Relaxed structures: I4/mmm Pt2Si(101) on Ibam Ba2ZnBi2(110)

8 cells of Pt2Si(101) on 2 of Ba2ZnBi2(110), with [10-1] along [001]; the film is strained by +2.4% and −0.6% in the plane and −0.9% along its normal. The learned potential PET-MAD placed the film on the substrate, for up to three pairs of terminations. DFT then relaxed up to 6 Å on each side of the interface, with the rest of the substrate held and the rest of the film rigid, and the same atoms of each slab alone.

The interface (32 Ba, 32 Bi, 64 Pt, 32 Si and 16 Zn atoms), relaxed in r2SCAN+rVV10:
176
Lattice="7.094 0 0 0 16.1349 0 0 0 51.2" pbc="T T F"
Ba 3.542 1.131 6.863
Ba 7.089 9.199 6.863
Bi 7.091 1.103 7.326
Bi 3.544 9.17 7.326
Ba 7.093 4.511 8.485
Ba 3.546 12.579 8.485
Bi 3.542 3.931 8.78
Bi 7.089 11.999 8.78
Zn 1.706 1.845 9.478
Zn 5.381 1.844 9.477
Zn 1.834 9.911 9.477
Zn 5.253 9.913 9.478
Bi 7.091 7.771 10.067
Bi 3.544 15.839 10.067
Ba 3.545 7.163 10.413
Ba 7.092 15.231 10.413
Bi 7.091 2.594 11.578
Bi 3.544 10.661 11.578
Ba 3.547 2.62 12.242
Ba 0 10.687 12.242
Ba 0 5.844 13.176
Ba 3.547 13.912 13.176
Bi 3.547 5.857 13.869
Bi 0 13.924 13.869
Ba 0 1.25 14.94
Ba 3.547 9.318 14.94
Bi 3.547 0.684 15.338
Bi 0 8.751 15.338
Zn 1.774 6.613 15.966
Zn 5.321 6.613 15.966
Zn 1.774 14.68 15.966
Zn 5.321 14.68 15.966
Bi 0 4.474 16.593
Bi 3.547 12.541 16.593
Ba 3.547 3.907 16.991
Ba 0 11.975 16.991
Bi 3.547 7.368 18.062
Bi 0 15.436 18.062
Ba 0 7.381 18.755
Ba 3.547 15.448 18.755
Ba 0 2.538 19.689
Ba 3.547 10.605 19.689
Bi 3.547 2.55 20.382
Bi 0 10.618 20.382
Ba 3.547 6.011 21.453
Ba 0 14.079 21.453
Bi 0 5.445 21.851
Bi 3.547 13.512 21.851
Zn 1.774 3.306 22.478
Zn 5.321 3.306 22.478
Zn 1.774 11.374 22.478
Zn 5.321 11.374 22.478
Bi 0 1.168 23.106
Bi 3.547 9.235 23.106
Ba 3.547 0.601 23.504
Ba 0 8.669 23.504
Bi 3.547 4.062 24.575
Bi 0 12.13 24.575
Ba 0 4.075 25.267
Ba 3.547 12.142 25.267
Ba 3.547 7.299 26.202
Ba 0 15.366 26.202
Bi 7.06 7.224 26.939
Bi 3.637 15.226 27.292
Ba 7.072 10.801 27.817
Bi 0.123 2.082 28.138
Bi 3.537 10.216 28.094
Ba 3.647 2.602 28.165
Zn 5.234 8.018 28.999
Zn 1.687 8.065 28.956
Zn 1.644 15.875 29.267
Zn 5.627 15.9 29.31
Bi 3.544 6.019 30.24
Bi 0.161 13.717 30.262
Ba 3.674 13.143 30.587
Ba 7.028 5.9 30.828
Bi 6.978 9.408 30.817
Bi 3.689 0.595 31.265
Ba 3.311 9.268 31.332
Ba 7.054 1.942 31.439
Pt 0.456 12.78 33.101
Pt 4.024 6.664 33.209
Pt 4.023 2.599 33.303
Pt 0.479 8.691 33.389
Pt 3.965 14.792 33.39
Pt 0.483 4.642 33.642
Pt 4.02 10.763 33.78
Pt 0.483 0.605 33.945
Si 5.187 4.666 33.921
Si 1.7 6.683 33.921
Si 5.244 12.779 33.88
Si 1.621 14.695 33.899
Si 5.211 8.664 34.017
Si 1.608 10.786 33.974
Si 5.177 0.622 34.124
Si 1.742 2.662 34.108
Pt 2.912 4.66 34.887
Pt 6.329 6.702 34.902
Pt 2.809 8.635 34.924
Pt 6.455 10.78 34.897
Pt 2.755 12.821 34.902
Pt 6.313 14.649 34.941
Pt 2.898 0.658 35.02
Pt 6.281 2.695 34.991
Pt 1.617 2.683 36.543
Pt 5.173 4.706 36.523
Pt 1.611 6.662 36.474
Pt 5.176 8.733 36.498
Pt 1.656 10.727 36.493
Pt 5.13 12.713 36.495
Pt 1.595 14.772 36.506
Pt 5.197 0.627 36.571
Si 2.813 4.685 37.308
Si 6.352 6.707 37.308
Si 2.8 8.695 37.318
Si 6.364 10.741 37.301
Si 2.791 12.76 37.309
Si 6.339 14.726 37.325
Si 2.8 0.639 37.36
Si 6.34 2.675 37.351
Pt 0.439 0.645 38.118
Pt 3.986 2.662 38.118
Pt 0.439 4.679 38.118
Pt 3.986 6.695 38.118
Pt 0.439 8.712 38.118
Pt 3.986 10.729 38.118
Pt 0.439 12.746 38.118
Pt 3.986 14.763 38.118
Pt 2.928 0.645 39.762
Pt 6.475 2.662 39.762
Pt 2.928 4.678 39.762
Pt 6.475 6.695 39.762
Pt 2.928 8.712 39.762
Pt 6.475 10.729 39.762
Pt 2.928 12.746 39.762
Pt 6.475 14.763 39.762
Si 0.573 0.646 40.551
Si 4.12 2.663 40.551
Si 0.573 4.68 40.551
Si 4.12 6.697 40.551
Si 0.573 8.713 40.551
Si 4.12 10.73 40.551
Si 0.573 12.747 40.551
Si 4.12 14.764 40.551
Pt 5.321 0.645 41.367
Pt 1.774 2.662 41.367
Pt 5.321 4.678 41.367
Pt 1.774 6.695 41.367
Pt 5.321 8.712 41.367
Pt 1.774 10.729 41.367
Pt 5.321 12.746 41.367
Pt 1.774 14.763 41.367
Pt 0.6 0.645 42.94
Pt 4.147 2.662 42.94
Pt 0.6 4.679 42.94
Pt 4.147 6.696 42.94
Pt 0.6 8.713 42.94
Pt 4.147 10.73 42.94
Pt 0.6 12.747 42.94
Pt 4.147 14.764 42.94
Si 5.316 0.648 43.896
Si 1.769 2.665 43.896
Si 5.316 4.682 43.896
Si 1.769 6.699 43.896
Si 5.316 8.716 43.896
Si 1.769 10.733 43.896
Si 5.316 12.749 43.896
Si 1.769 14.766 43.896
Pt 2.958 0.647 44.329
Pt 6.505 2.664 44.329
Pt 2.958 4.681 44.329
Pt 6.505 6.697 44.329
Pt 2.958 8.714 44.329
Pt 6.505 10.731 44.329
Pt 2.958 12.748 44.329
Pt 6.505 14.765 44.329

The strained slab of I4/mmm Pt2Si(101) alone (64 Pt and 32 Si atoms), relaxed in r2SCAN+rVV10:
96
Lattice="7.094 0 0 0 16.1349 0 0 0 24" pbc="T T F"
Pt 0.496 0.63 6.629
Pt 4.043 2.647 6.629
Pt 0.497 4.664 6.629
Pt 4.043 6.681 6.629
Pt 0.497 8.697 6.629
Pt 4.043 10.714 6.629
Pt 0.497 12.731 6.629
Pt 4.043 14.748 6.629
Si 5.236 0.63 7.066
Si 1.689 2.647 7.066
Si 5.236 4.663 7.066
Si 1.69 6.68 7.066
Si 5.237 8.697 7.066
Si 1.69 10.714 7.066
Si 5.236 12.731 7.066
Si 1.689 14.748 7.067
Pt 2.864 0.63 8
Pt 6.411 2.647 8
Pt 2.864 4.663 8
Pt 6.411 6.68 8
Pt 2.864 8.697 8
Pt 6.411 10.714 8
Pt 2.864 12.731 8
Pt 6.411 14.748 8
Pt 5.22 0.63 9.578
Pt 1.673 2.647 9.578
Pt 5.22 4.663 9.578
Pt 1.673 6.68 9.578
Pt 5.22 8.697 9.578
Pt 1.673 10.714 9.578
Pt 5.22 12.731 9.578
Pt 1.673 14.748 9.578
Si 2.856 0.629 10.383
Si 6.403 2.646 10.383
Si 2.856 4.663 10.383
Si 6.403 6.68 10.383
Si 2.856 8.697 10.383
Si 6.403 10.714 10.383
Si 2.856 12.731 10.383
Si 6.403 14.748 10.383
Pt 0.493 0.629 11.181
Pt 4.04 2.646 11.181
Pt 0.493 4.663 11.181
Pt 4.04 6.68 11.181
Pt 0.493 8.697 11.181
Pt 4.04 10.714 11.181
Pt 0.493 12.731 11.181
Pt 4.04 14.748 11.181
Pt 2.982 0.629 12.824
Pt 6.529 2.646 12.824
Pt 2.982 4.663 12.824
Pt 6.529 6.68 12.824
Pt 2.982 8.697 12.824
Pt 6.529 10.714 12.824
Pt 2.982 12.73 12.824
Pt 6.529 14.747 12.824
Si 0.627 0.631 13.614
Si 4.174 2.647 13.614
Si 0.627 4.664 13.614
Si 4.174 6.681 13.614
Si 0.627 8.698 13.614
Si 4.174 10.715 13.614
Si 0.627 12.732 13.614
Si 4.174 14.749 13.614
Pt 5.376 0.629 14.43
Pt 1.829 2.646 14.43
Pt 5.376 4.663 14.43
Pt 1.829 6.68 14.43
Pt 5.376 8.697 14.43
Pt 1.829 10.713 14.43
Pt 5.376 12.73 14.43
Pt 1.829 14.747 14.43
Pt 0.655 0.63 16.003
Pt 4.202 2.647 16.003
Pt 0.655 4.664 16.003
Pt 4.202 6.681 16.003
Pt 0.655 8.697 16.003
Pt 4.202 10.714 16.003
Pt 0.655 12.731 16.003
Pt 4.202 14.748 16.003
Si 5.371 0.633 16.959
Si 1.824 2.65 16.959
Si 5.371 4.667 16.959
Si 1.824 6.684 16.959
Si 5.371 8.7 16.959
Si 1.824 10.717 16.959
Si 5.371 12.734 16.959
Si 1.824 14.751 16.959
Pt 3.012 0.631 17.392
Pt 6.559 2.648 17.392
Pt 3.012 4.665 17.392
Pt 6.559 6.682 17.392
Pt 3.012 8.699 17.392
Pt 6.559 10.716 17.392
Pt 3.012 12.732 17.392
Pt 6.559 14.749 17.392
